Relaxed surfaces of Cs2S4O13 (P-1)

Miller indices refer to the conventional cell with roughly a = 7.9 Å, b = 8.3 Å, c = 10.4 Å, alpha = 107.2°, beta = 106.7°, gamma = 93.6°. A slab's termination, or an adsorbate's site, needn't be the most stable one. Unless it was free, the lattice is the bulk crystal's, which may come from another functional.

A (010) slab (8 Cs, 52 O and 16 S atoms), relaxed in r2SCAN+rVV10 with the first 30 atoms held:
76
Lattice="7.8794 0 0 2.977 9.9196 0 0 0 31.4631" pbc="T T F"
S 5.236 3.529 12.434
S 3.936 7.791 12.94
O 4.244 2.536 13.055
O 5.701 0.467 13.406
Cs 7.767 7.493 13.544
O 5.507 4.627 13.606
O 3.504 6.135 13.638
O 4.265 8.549 14.114
S 4.839 1.282 14.219
Cs 0.751 1.934 14.377
O 3.559 0.737 14.565
S 4.374 5.322 14.591
O 5.509 2.086 15.206
O 3.582 4.284 15.15
O 5.22 6.121 15.418
O 8.455 4.787 16.046
O 2.214 6.624 16.313
O 8.166 8.821 16.257
O 7.139 0.252 16.898
S 9.302 5.586 16.872
Cs 5.045 8.974 17.086
S 8.836 9.626 17.244
O 1.531 2.358 17.349
O 2.292 4.773 17.826
Cs 5.909 3.415 17.919
O 8.168 6.281 17.857
O 4.997 0.521 18.057
O 9.431 8.372 18.409
S 1.86 3.117 18.523
S 8.439 7.379 19.029
O 1.155 1.973 8.233
O 8.324 5.979 8.287
O 2.792 3.831 8.485
O 2.382 7.449 8.69
S 1.978 2.807 9.035
Cs 5.228 6.355 9.23
S 9.036 6.866 9.159
O 5.008 9.529 9.617
O 2.869 2.006 10.007
O 8.711 3.493 10.014
O 8.226 7.704 10.008
Cs 6.662 0.468 10.201
O 1.918 5.713 10.372
S 2.467 0.397 10.735
S 8.892 4.702 11.087
O 7.569 5.222 11.218
O 3.766 0.129 11.272
O 4.596 4.187 11.351
O 1.435 0.765 11.674
O 5.038 7.438 12.084
O 1.689 4.185 12.226
O 6.516 2.923 12.266
O 2.674 8.04 12.312
O 3.123 2.867 19.151
O 4.107 6.722 19.237
O 7.159 7.985 19.197
O 8.637 3.469 19.379
O 1.384 0.223 19.789
O 9.079 6.721 20.113
O 6.932 0.859 20.191
O 6.106 5.686 20.245
S 4.783 6.206 20.376
S 0.352 0.591 20.728
O 3.878 5.194 21.091
Cs 4.036 0.521 21.263
O 4.964 7.415 21.449
O 5.45 3.204 21.455
O 2.927 8.902 21.457
O 0.788 1.379 21.846
Cs 8.448 4.553 22.233
S 4.639 4.042 22.304
S 3.818 8.101 22.428
O 3.414 3.459 22.773
O 3.005 7.077 22.978
O 5.352 4.929 23.176
O 4.641 8.934 23.231

A (10-1) slab (8 Cs, 52 O and 16 S atoms), relaxed in r2SCAN+rVV10 with the first 42 atoms held:
76
Lattice="8.3317 0 0 -3.5531 10.4789 0 0 0 33.207" pbc="T T F"
O 1.605 10.366 12.698
Cs 2.049 0.21 12.913
Cs 5.298 6.828 13.262
O 2.188 7.151 13.477
O -0.142 7.772 13.866
O 3.579 2.659 14.159
O -0.516 4.9 14.207
O 1.699 4.102 14.44
S 1.193 7.661 14.384
Cs 6.385 1.531 15.021
S 3.147 3.68 15.056
S 0.472 4.874 15.237
O 3.921 4.857 15.233
O 4.908 9.143 15.223
O 1.612 8.631 15.346
O 1.05 6.247 15.566
O 1.022 1.467 15.709
O 3.261 0.603 16.083
O 2.824 3.095 16.438
O 0.235 4.182 16.455
S 2.174 1.409 16.569
S 4.68 9.149 16.638
O -1.713 6.376 16.752
O 4.03 7.463 16.769
O 3.593 9.955 17.124
O -2.499 9.091 17.498
O 5.804 4.311 17.641
O 5.242 1.927 17.861
O 1.946 1.414 17.984
O 2.933 5.701 17.974
S 6.382 5.683 17.97
S 3.707 6.877 18.151
Cs 0.469 9.027 18.186
S 5.661 2.897 18.823
O 5.155 6.456 18.767
O -0.962 5.658 19
O 3.275 7.899 19.048
O 6.996 2.786 19.341
O 4.666 3.406 19.73
Cs 1.556 3.729 19.945
Cs 4.805 10.348 20.295
O 5.249 0.192 20.509
O 5.899 5.572 8.221
S 5.43 5.686 9.556
O 4.833 3.889 9.746
O 4.2 6.381 9.818
O -0.81 2.904 10.102
O -1.912 5.768 10.61
O 6.385 0.862 10.667
Cs 1.221 5.894 10.729
O 1.96 9.017 10.693
O 3.621 2.163 10.903
S 4.365 3.363 11.084
S 7.018 2.153 11.195
S 2.523 9.854 11.706
O 5.762 2.963 11.868
O 3.835 4.397 11.92
O 3.852 9.55 12.165
O -0.484 1.931 12.34
O -0.994 8.626 20.867
O 3.002 1.008 21.042
O 3.019 6.161 21.287
O 1.092 7.594 21.339
S 4.331 0.704 21.501
S -0.164 8.405 22.012
S 2.489 7.194 22.123
O 3.233 8.395 22.304
O 4.894 1.541 22.514
Cs 5.633 4.663 22.478
O 0.469 9.696 22.54
O 0.435 4.79 22.597
O -0.668 7.654 23.105
O 2.654 4.177 23.389
O 2.021 6.669 23.461
S 1.425 4.872 23.651
O 0.956 4.986 24.986

A (100) slab (8 Cs, 52 O and 16 S atoms), relaxed in r2SCAN+rVV10 with the first 48 atoms held:
76
Lattice="8.3317 0 0 -3.0606 9.8941 0 0 0 34.273" pbc="T T F"
S 5.172 1.436 12.463
O 6.325 0.784 13.027
O 0.707 8.738 13.27
O 4.085 1.657 13.378
O 0.201 3.191 13.447
Cs 3.325 4.598 13.36
Cs 0.961 0.25 13.465
O 0.518 6.004 13.555
O 6.293 4.063 13.798
S -0.886 3.412 14.362
O -1.361 6.82 14.778
S 0.086 6.085 14.912
O 4.755 7.546 15.181
O 7.217 2.41 15.361
O -0.236 4.691 15.468
O 2.182 2.858 15.638
O 0.861 6.787 15.873
S 5.743 6.796 15.888
Cs 2.237 9.574 15.887
O 5.506 5.444 16.252
O -0.873 9.649 16.268
S 2.6 2.856 17.005
O 5.13 9.809 16.983
O -2.01 7.528 17.095
O 2.743 4.691 17.178
O 3.935 2.41 17.29
S -1.867 9.362 17.268
O 1.605 2.57 18.005
O 3.558 6.775 18.021
Cs 6.827 2.644 18.386
O -0.128 5.432 18.4
S 3.321 5.423 18.385
O -1.449 9.361 18.635
O 0.969 7.528 18.806
O 1.847 9.809 18.912
O 4.309 4.673 19.092
S 0.647 6.134 19.361
O 2.094 5.399 19.495
S 1.619 8.807 19.911
O 2.772 8.155 20.475
O 0.215 6.214 20.718
Cs 2.832 2.075 20.808
O 0.532 9.028 20.826
O 8.04 0.667 20.895
Cs 5.74 7.621 20.913
O 0.026 3.481 21.003
O 5.8 1.54 21.246
S 6.953 0.889 21.81
O 2.331 5.529 8.283
S 2.928 5.416 9.567
O 4.268 4.924 9.688
O 3.251 7.302 9.818
O 2.053 5.159 10.688
O 4.358 9.196 10.802
Cs -1.116 5.037 10.862
O 0.476 7.907 10.954
S 3.903 7.872 11.044
O 4.551 0.145 11.364
O 5.39 2.445 11.473
O 4.768 6.959 11.733
S 1.203 8.635 11.935
O 2.651 7.96 12.154
O 6.413 4.259 22.119
S -0.47 3.584 22.338
O 4.297 5.26 22.54
O 3.675 9.774 22.801
O 7.575 2.18 22.909
S 5.162 4.347 23.229
O 0.256 4.312 23.319
Cs 1.849 7.181 23.411
O 4.707 3.023 23.471
O -1.32 7.06 23.585
O 5.813 4.917 24.455
O 4.797 7.295 24.585
S 6.137 6.803 24.706
O -1.598 6.69 25.99

A (01-1) slab (8 Cs, 52 O and 16 S atoms), relaxed in r2SCAN+rVV10 with the first 52 atoms held:
76
Lattice="7.8794 0 0 3.4978 10.651 0 0 0 33.3939" pbc="T T F"
O 7.057 0.421 12.43
O 2.139 3.596 12.497
S 0.458 1.045 12.598
O 7.742 2.75 12.737
O 8.099 5.123 12.795
Cs 9.064 8.077 12.892
S 4.579 5.566 13.028
S 8.734 3.879 13.05
Cs 4.249 1.368 13.186
O 5.214 4.322 13.283
O 5.57 6.695 13.341
S 4.975 8.401 13.48
O 3.295 5.849 13.581
O 6.255 9.024 13.648
O 1.128 0.86 13.859
O 4.113 8.351 14.629
O 9.005 3.756 14.652
O 7.079 2.385 15.442
O 8.527 10.114 15.506
O 8.533 6.781 15.696
S 7.872 3.499 15.829
O 7.002 4.751 15.785
O 6.168 7.005 16.304
O 4.074 2.064 16.417
S 7.434 6.384 16.535
Cs 3.385 5.737 16.723
Cs 5.025 10.407 16.671
S 8.855 9.76 16.858
O 8.718 3.429 16.977
O 10.122 9.139 17.09
O 5.79 0.742 17.609
S 4.92 1.994 17.565
O 7.756 9.363 17.698
O 7.763 6.03 17.888
O 5.712 3.107 17.952
O 3.787 1.737 18.742
O 4.297 7.793 18.765
O 3.785 4.633 19.535
O 10.034 7.12 19.746
O 5.116 10.295 19.813
S 3.435 7.743 19.914
O 7.578 1.171 20.111
O 10.719 9.449 20.053
Cs 8.543 4.124 20.208
S 4.058 1.614 20.344
S 3.831 10.577 20.366
Cs 7.226 8.067 20.502
O 4.693 0.37 20.599
O 5.05 2.743 20.657
S 4.455 4.448 20.796
O 2.774 1.897 20.897
O 5.735 5.072 20.964
O 5.006 3.409 8.257
O 4.572 6.115 9.116
Cs 1.928 3.34 9.376
O 6.9 2.404 9.456
S 5.619 3.042 9.5
O 6.212 4.612 10.191
S 5.431 5.942 10.231
O 4.703 2.607 10.528
O 6.354 6.938 10.642
O 1.313 1.113 11.447
O 4.313 5.697 11.431
O 4.312 8.581 12.22
O 4.098 7.563 21.174
O 3.599 4.38 21.947
O 4.097 10.447 21.963
O 9.935 9.206 22.752
O 8.089 2.886 22.866
O 6.58 0.881 23.203
S 10.858 10.202 23.163
S 7.172 2.451 23.894
O 5.891 3.089 23.938
Cs 2.984 2.153 24.018
O 3.838 10.029 24.278
O 7.786 2.084 25.137

A (011) slab (8 Cs, 52 O and 16 S atoms), relaxed in r2SCAN+rVV10 with the first 38 atoms held:
76
Lattice="7.8794 0 0 2.4562 14.8877 0 0 0 29.8446" pbc="T T F"
Cs 9.406 14.31 12.622
O 2.237 3.396 12.744
O 5.029 13.112 12.696
O 4.025 5.935 12.784
S 5.757 3.086 13.137
O 7.041 2.49 13.312
S 5.358 14.375 13.293
O 2.758 11.084 13.424
O 6.028 4.637 13.553
O 8.687 9.599 13.592
O 1.802 0.24 13.838
O 6.624 14.488 13.946
S 4.895 5.748 14.023
S 9.357 10.804 14.006
O 4.765 2.57 14.188
Cs 5.566 10.166 14.216
O 5.741 6.863 14.304
O 8.495 11.925 14.267
O 2.735 7.762 14.799
O 4.102 5.161 15.046
O 1.097 6.06 15.541
O 6.222 0.998 15.578
Cs 1.272 2.757 15.629
O 2.073 10.353 15.657
S 5.36 2.119 15.839
S 1.943 7.175 15.822
O 2.67 13.323 15.899
O 5.035 12.683 16.006
O 6.03 3.324 16.253
O 8.689 8.286 16.292
O 4.08 1.839 16.421
O 7.676 10.433 16.532
S 3.936 13.435 16.552
S 8.96 9.837 16.708
O 2.813 6.988 17.061
O 4.601 9.526 17.101
O 4.265 14.699 17.149
Cs 7.767 13.5 17.222
O 3.104 4.65 8.083
O 1.051 3.334 8.363
S 1.834 4.484 8.721
Cs 5.824 3.607 9.014
O 1.106 5.659 9.101
O 3.333 1.298 9.592
O 4.117 14.491 10.303
O 2.556 3.93 10.407
S 2.496 0.719 10.585
O 3.356 6.968 10.643
O 5.639 6.061 10.79
O 1.365 1.826 11.043
O 8.182 3.946 11.311
S 4.619 6.937 11.307
S 1.612 3.387 11.461
O 3.359 0.521 11.84
O 5.118 3.059 11.869
O 5.095 8.15 11.907
Cs 8.482 6.937 12.076
Cs 6.235 5.986 17.768
O 1.742 4.772 17.938
O 1.72 9.864 17.975
O 3.478 12.402 18.005
S 5.226 9.536 18.384
S 2.219 5.986 18.538
O 6.535 8.977 18.534
O 5.473 11.097 18.802
O 1.199 6.862 19.055
O 3.482 5.955 19.201
S 4.342 12.204 19.26
O 4.282 8.992 19.437
O 5.177 13.319 19.541
O 3.505 11.625 20.253
O 5.732 7.264 20.744
Cs 8.893 9.316 20.83
S 5.004 8.439 21.124
O 5.787 9.589 21.481
O 3.733 8.272 21.761

A (20-1) slab (12 Cs, 78 O and 24 S atoms), relaxed in r2SCAN+rVV10 with the first 42 atoms held:
114
Lattice="8.3317 0 0 1.718 18.8032 0 0 0 28.3134" pbc="T T F"
O 7.217 5.935 12.032
O 2.182 6.456 12.109
O 6.883 13.614 12.285
O 1.847 14.136 12.362
O 3.558 10.997 12.745
O 2.743 8.749 12.798
O 5.297 18.238 12.869
O 9.301 11.999 13.168
Cs 8.103 16.87 13.247
S 2.6 6.996 13.365
Cs 5.298 3.637 13.597
S 3.321 9.899 13.615
O 8.204 9.914 13.626
O 1.699 0.668 13.67
S 1.619 13.611 13.676
O 7.816 1.495 13.752
O 3.935 6.699 13.803
O 2.188 3.856 13.917
O 4.979 15.612 13.884
O 2.74 16.552 13.861
S 3.147 0.046 14.083
S 8.978 10.939 14.23
O 1.605 7.129 14.397
O 8.864 14.177 14.429
O 8.19 4.287 14.51
O 2.772 13.236 14.452
O 4.309 9.491 14.562
O 2.094 10.317 14.644
S 3.892 16.177 14.637
S 0.472 1.086 14.698
O 3.921 1.072 14.687
Cs 6.827 7.348 14.717
S 1.193 3.989 14.948
Cs 5.74 12.919 15.066
O 4.542 17.79 15.146
O 8.546 11.55 15.444
O 1.05 2.237 15.516
O 1.953 18.792 15.568
O 3.664 15.653 15.952
O 6.96 16.175 16.028
O 1.612 4.529 16.204
O 4.908 5.051 16.281
O 7.443 15.735 8.051
O 5.659 4.158 8.195
O 8.869 8.702 8.927
O 8.315 17.909 8.933
O 4.787 2.025 9.128
O 7.645 1.241 9.265
S 8.028 16.067 9.302
Cs 3.333 7.256 9.432
S 5.225 3.79 9.497
O 9.378 15.638 9.565
O 5.436 18.769 9.725
O 6.897 9.749 9.77
Cs 2.232 12.57 9.844
S 7.157 0.086 9.936
O 3.948 4.299 9.945
O 6.263 6.783 9.939
O 4.656 10.501 9.932
O 8.534 5.881 9.965
O 7.467 12.931 9.998
S 8.369 9.181 10.173
S 4.415 1.084 10.265
O 6.212 3.615 10.533
O 7.161 16.168 10.45
O 5.137 13.403 10.585
S 7.427 6.427 10.697
O 5.85 0.546 10.845
S 5.711 10.153 10.83
O 9.074 10.216 10.852
Cs 3.932 16.316 10.851
O 9.692 18.275 10.942
S 6.473 13.081 11.019
Cs 1.005 3.219 11.107
O 8.094 8.068 11.179
O 3.872 1.785 11.386
O 6.282 11.334 11.604
O 5.539 9.068 11.735
O 6.586 1.918 16.579
O 7.561 18.455 16.709
O 8.253 9.201 16.927
O 4.031 2.918 17.134
Cs 2.789 7.767 17.206
S 7.37 16.708 17.295
O 4.152 11.514 17.371
O 3.051 0.769 17.461
S 6.414 0.832 17.484
O 6.275 10.439 17.468
Cs 1.579 13.473 17.462
S 4.698 4.558 17.616
O 8.706 16.386 17.728
O 5.913 7.371 17.78
O 6.682 13.621 17.863
S 7.71 9.902 18.049
S 3.756 1.805 18.141
O 3.591 5.105 18.348
O 6.376 16.857 18.315
O 7.469 0.484 18.381
O 5.862 4.202 18.374
O 8.177 6.686 18.368
S 4.968 10.9 18.377
O 5.228 1.237 18.543
Cs 3.279 17.219 18.469
O 8.407 11.02 18.588
O 4.465 14.15 18.748
S 6.9 7.196 18.816
Cs 0.46 3.73 18.881
O 4.48 9.745 19.048
S 5.815 13.722 19.012
O 7.338 8.96 19.185
O 3.256 2.284 19.386
O 5.528 11.88 19.381
O 6.466 6.827 20.118
O 6.4 14.053 20.263

A (10-1) slab (8 Cs, 52 O and 16 S atoms), relaxed in r2SCAN+rVV10 with the first 30 atoms held:
76
Lattice="8.3317 0 0 -3.5531 10.4789 0 0 0 30.0957" pbc="T T F"
O -2.499 9.091 12.426
O 5.804 4.311 12.57
O 5.242 1.927 12.789
O 1.946 1.414 12.913
O 2.933 5.701 12.902
S 6.382 5.683 12.898
S 3.707 6.877 13.079
Cs 0.469 9.027 13.114
O 5.155 6.456 13.695
S 5.661 2.897 13.751
O -0.962 5.658 13.928
O 3.275 7.899 13.976
O 6.996 2.786 14.269
O 4.666 3.406 14.658
Cs 1.556 3.729 14.873
Cs 4.805 10.348 15.223
O 5.249 0.192 15.437
O 2.919 0.813 15.827
O 3.086 6.178 16.119
O -1.009 8.419 16.168
S 4.254 0.701 16.344
O 1.207 7.621 16.401
Cs 5.893 5.05 16.982
S 2.654 7.199 17.017
O -0.363 2.184 17.183
S -0.02 8.394 17.198
O 3.429 8.376 17.193
O 4.672 1.671 17.307
O 0.558 9.766 17.526
O 0.529 4.986 17.67
O 2.48 7.04 8.424
O 0.099 7.584 8.453
Cs 5.552 6.788 8.632
O 3.652 2.815 9.009
S 1.359 7.579 9.138
O 1.707 4.12 9.437
O -0.548 4.817 9.367
Cs 6.229 1.312 9.962
S 3.179 3.723 10.002
O 1.617 8.673 10.033
O 4.832 9.213 10.182
S 0.543 4.903 10.282
O 3.906 4.92 10.255
O 1.1 6.318 10.449
O 0.966 1.531 10.67
O 3.191 0.563 10.984
O 2.902 3.055 11.346
S 2.138 1.401 11.487
O 0.438 4.326 11.576
S 4.655 9.174 11.603
O -1.713 6.382 11.682
O 4.024 7.477 11.7
O 3.576 9.957 12.142
O 2.786 4.12 17.954
O 2.338 6.6 18.395
O -0.257 7.695 18.413
S 1.706 4.903 18.493
O -2.408 9.751 18.519
S -0.555 2.197 18.609
O 7.013 0.543 18.75
O 6.724 3.035 19.112
O 0.617 2.068 19.425
O 5.262 7.759 19.647
S -2.513 9.174 19.814
O 2.456 9.157 19.841
O 1.529 4.864 19.913
Cs 3.685 2.286 20.134
O 4.744 5.404 20.063
S 3.183 10.354 20.094
O -1.422 9.26 20.729
O 4.654 9.957 20.659
S 5.003 6.498 20.957
O 6.263 0.783 21.087
Cs 0.809 7.289 21.463
O -2.069 6.493 21.643
O 3.881 7.037 21.672

A (20-1) slab (12 Cs, 78 O and 24 S atoms), relaxed in r2SCAN+rVV10 with the first 72 atoms held:
114
Lattice="8.3317 0 0 1.718 18.8032 0 0 0 32.2326" pbc="T T F"
O 3.558 10.997 12.745
O 2.743 8.749 12.798
O 5.297 18.238 12.869
O 9.301 11.999 13.168
Cs 8.103 16.87 13.247
S 2.6 6.996 13.365
Cs 5.298 3.637 13.597
S 3.321 9.899 13.615
O 8.204 9.914 13.626
O 1.699 0.668 13.67
S 1.619 13.611 13.676
O 7.816 1.495 13.752
O 3.935 6.699 13.803
O 2.188 3.856 13.917
O 4.979 15.612 13.884
O 2.74 16.552 13.861
S 3.147 0.046 14.083
S 8.978 10.939 14.23
O 1.605 7.129 14.397
O 8.864 14.177 14.429
O 8.19 4.287 14.51
O 2.772 13.236 14.452
O 4.309 9.491 14.562
O 2.094 10.317 14.644
S 3.892 16.177 14.637
S 0.472 1.086 14.698
O 3.921 1.072 14.687
Cs 6.827 7.348 14.717
S 1.193 3.989 14.948
Cs 5.74 12.919 15.066
O 4.542 17.79 15.146
O 8.546 11.55 15.444
O 1.05 2.237 15.516
O 1.953 18.792 15.568
O 3.664 15.653 15.952
O 6.96 16.175 16.028
O 1.612 4.529 16.204
O 4.908 5.051 16.281
O 6.619 1.912 16.665
O 7.522 18.467 16.717
O 8.357 9.153 16.788
O 4.03 2.914 17.087
Cs 2.832 7.785 17.166
S 7.379 16.715 17.284
O 2.933 0.829 17.545
S 6.382 0.815 17.535
Cs 1.745 13.356 17.516
S 4.68 4.527 17.596
O 6.478 10.387 17.589
O 4.263 11.213 17.671
O 8.714 16.417 17.723
O 8.04 6.527 17.804
O 5.8 7.468 17.78
O 6.967 13.575 17.836
S 7.925 9.765 18.003
S 3.707 1.854 18.149
O 3.593 5.092 18.348
O 6.384 16.847 18.316
O 5.832 4.152 18.372
O 4.637 14.005 18.429
O 7.37 0.406 18.481
O 5.155 1.232 18.563
S 6.953 7.093 18.556
S 5.251 10.805 18.617
O 8.7 10.79 18.607
Cs 3.274 17.067 18.636
S 5.972 13.708 18.868
Cs 0.469 3.834 18.985
O 7.603 8.705 19.065
O 3.275 2.466 19.364
O 5.829 11.955 19.435
O 5.014 9.707 19.487
O 7.386 16.152 8.062
O 5.941 4.517 8.506
O 8.354 18.246 9.057
O 4.982 2.363 9.32
S 7.955 16.397 9.34
O 7.786 1.493 9.555
O 9.271 15.909 9.633
O 3.836 0.285 9.704
S 5.464 4.12 9.783
S 7.214 0.326 10.133
O 4.199 4.619 10.249
S 4.503 1.359 10.354
O 7.051 16.484 10.466
Cs 3.825 16.465 10.71
O 6.448 3.89 10.821
Cs 1.253 3.718 10.851
O 5.892 0.789 11.017
O 9.686 18.414 11.12
O 3.872 1.99 11.475
O 2.166 6.455 12.12
O 1.841 14.135 12.368
O 6.731 6.569 19.865
O 6.406 14.249 20.113
O 4.7 18.714 20.758
O 7.218 2.29 21.112
O 0.962 1.112 21.216
O 2.124 16.813 21.411
Cs 7.319 16.986 21.381
Cs 4.747 4.238 21.522
O 1.521 4.22 21.766
S 2.351 0.541 21.879
O 4.373 16.084 21.984
S 7.972 1.575 22.1
S 3.108 16.584 22.449
O 3.018 1.616 22.529
O 7.632 4.795 22.6
O 7.399 0.408 22.678
S 0.617 4.307 22.892
O 3.59 18.341 22.913
O 8.549 2.458 23.176
O 2.631 16.187 23.726
O 1.186 4.552 24.17

A (11-1) slab (8 Cs, 52 O and 16 S atoms), relaxed in r2SCAN+rVV10 with the first 22 atoms held:
76
Lattice="11.0649 0 0 -4.8984 10.0838 0 0 0 27.3473" pbc="T T F"
O 3.067 9.532 11.931
S 2.475 3.295 12.022
S 0.636 5.533 11.955
O -0.476 4.641 12.144
O 7.656 3.4 12.324
O 5.667 8.379 12.578
O 2.024 4.612 12.668
O 0.715 6.674 12.82
O 3.341 2.622 12.923
Cs -0.133 9.943 12.861
Cs -0.6 1.567 13.654
Cs -2.667 6.065 13.693
O 4.457 5.01 14.424
O 7.083 0.959 14.527
Cs 3.032 7.773 14.486
O 5.774 3.02 14.68
O -2.768 9.337 14.77
O 0.141 4.232 15.023
O 8.274 2.991 15.204
S 5.323 4.337 15.326
S 7.161 2.099 15.392
O -0.168 8.184 15.416
Cs 5.34 1.287 8.445
O 0.832 0.631 8.912
O -1.633 6.467 8.869
O -2.815 8.67 9.021
O -0.268 8.496 9.055
Cs -0.751 3.503 9.267
O 4.827 4.843 9.26
O 2.881 9.963 9.519
S -1.316 7.666 9.578
S -3.151 9.976 9.717
O 7.296 3.515 9.9
O 2.916 0.542 10.23
O 4.882 8.771 10.273
S 4.476 4.933 10.631
O 1.045 5.698 10.588
O 3.342 3.731 10.722
O 6.602 7.139 10.657
S 3.658 10.03 10.72
O 9.397 1.109 10.874
O -1.489 7.666 11.007
O -3.936 9.529 11.087
O 5.973 1.99 11.238
S 6.791 3.179 11.206
O 3.932 6.097 11.226
S 6.019 8.312 11.196
O 1.37 2.604 11.437
O 5.605 4.442 11.574
O 2.192 3.19 15.773
O 6.428 5.028 15.91
O 3.865 1.535 16.121
S 1.006 4.453 16.141
O 1.825 5.642 16.109
S -3.119 9.404 16.151
O 6.835 8.187 16.26
O 4.388 10.05 16.341
O -1.6 6.523 16.473
O 4.456 3.901 16.625
S -0.759 7.686 16.627
O 1.195 0.493 16.69
S 3.322 2.699 16.717
O 6.752 1.935 16.759
O 4.882 7.091 17.117
O -1.983 8.945 17.074
O 0.501 4.117 17.448
S 6.05 7.74 17.63
O 0.018 7.753 17.828
S 4.215 10.05 17.769
O 2.971 2.789 18.087
Cs 8.549 4.129 18.08
O 5.714 9.046 18.326
O 3.167 9.22 18.292
O 6.965 7.001 18.435
O 9.431 1.165 18.478
Cs 2.458 6.345 18.903

A (10-2) slab (12 Cs, 78 O and 24 S atoms), relaxed in r2SCAN+rVV10 with the first 54 atoms held:
114
Lattice="8.3317 0 0 -4.0457 15.6654 0 0 0 31.726" pbc="T T F"
O 5.804 9.053 12.521
O 5.155 11.475 12.564
S 4.746 1.221 12.81
O 3.261 5.041 12.792
O 0.129 2.922 12.894
S 2.174 5.979 12.865
O -0.962 10.867 13.13
O 5.165 2.52 13.235
O 5.242 7.022 13.787
O -1.009 14.34 13.892
O 1.946 6.619 14.128
S -0.099 3.562 14.156
O 7.146 4.501 14.229
S 5.661 8.321 14.211
O 4.603 0.488 14.501
O 1.207 13.732 14.458
O -1.336 8.454 14.724
O 4.666 9.183 14.793
Cs 1.556 9.568 14.84
S -0.02 14.78 14.824
O 3.429 14.762 14.828
O 3.086 12.316 14.854
O 7.583 2.115 15.031
O 1.054 3.897 14.951
S 2.654 13.631 15.198
O 1.84 1.136 15.504
Cs 4.022 4.148 15.594
Cs -2.439 11.695 16.132
O -0.257 14.707 16.222
S 7.26 2.212 16.528
O 2.332 13.728 16.695
O 0.529 11.946 16.775
S 1.603 1.064 16.902
O 6.486 1.081 16.899
O 6.828 3.528 16.872
Cs 0.027 6.275 16.886
O 5.249 6.66 16.933
O 2.919 7.39 17.002
O -3.021 15.355 17.225
O 0.376 2.112 17.268
S 4.254 7.523 17.515
O 2.769 11.343 17.497
O -0.363 9.224 17.598
S 1.682 12.281 17.57
O 2.592 1.504 17.834
O 4.672 8.822 17.939
O 4.75 13.323 18.491
O 2.545 4.976 18.596
O 1.454 12.921 18.832
S -0.591 9.864 18.861
O -1.678 10.803 18.934
S -3.163 14.623 18.916
O 4.76 4.368 19.162
O 4.111 6.79 19.205
O -2.791 12.249 8.31
O 3.794 13.772 9.155
O 0.784 9.449 9.321
O -0.777 7.558 9.383
S 4.96 12.97 9.394
O 1.3 15.555 9.475
O 1.573 7.08 9.784
Cs 0.601 12.323 9.831
S 5.99 1.053 9.973
O 7.412 1.134 10.047
S 0.261 8.313 10.025
O 3.651 8.408 10.044
O 5.24 2.268 10.097
O 3.615 5.941 10.079
O 4.156 11.531 10.275
S 2.986 7.205 10.381
O -2.451 13.474 10.394
Cs 2.132 3.352 10.464
O -1.71 10.509 10.803
Cs 6.366 5.67 11.436
O 0.197 8.406 11.46
S 3.75 11.636 11.736
O 2.752 7.296 11.959
O 2.904 10.544 12.076
O 3.332 12.965 12.071
O 5.767 0.389 12.172
O 0.989 5.534 12.162
S -1.95 10.429 12.199
O 3.428 1.072 12.269
Cs -3.408 15.513 12.437
Cs 4.99 0.331 19.289
S 3.533 5.414 19.527
O -1.845 14.771 19.457
O -1.321 5.299 19.65
O 0.594 10.309 19.564
O 4.148 15.455 19.554
O 6.583 2.879 19.655
O -1.169 8.548 19.767
S 6.164 4.207 19.99
O 1.386 7.438 20.266
Cs 3.549 10.173 20.29
O 3.293 5.335 20.923
O 4.034 2.37 21.332
S -1.403 8.639 21.345
Cs -0.549 12.491 21.262
O 5.759 4.312 21.451
O -2.032 9.903 21.647
O 4.675 13.576 21.629
O 6.264 7.435 21.682
S 1.322 7.53 21.701
O 2.503 14.71 21.679
S 3.924 14.791 21.753
Cs 0.982 3.52 21.895
O 0.01 8.764 21.942
O 0.283 0.289 22.251
S 4.954 2.874 22.333
O 2.36 8.285 22.343
O 0.799 6.395 22.405
O 6.121 2.072 22.571
O 4.374 3.594 23.416
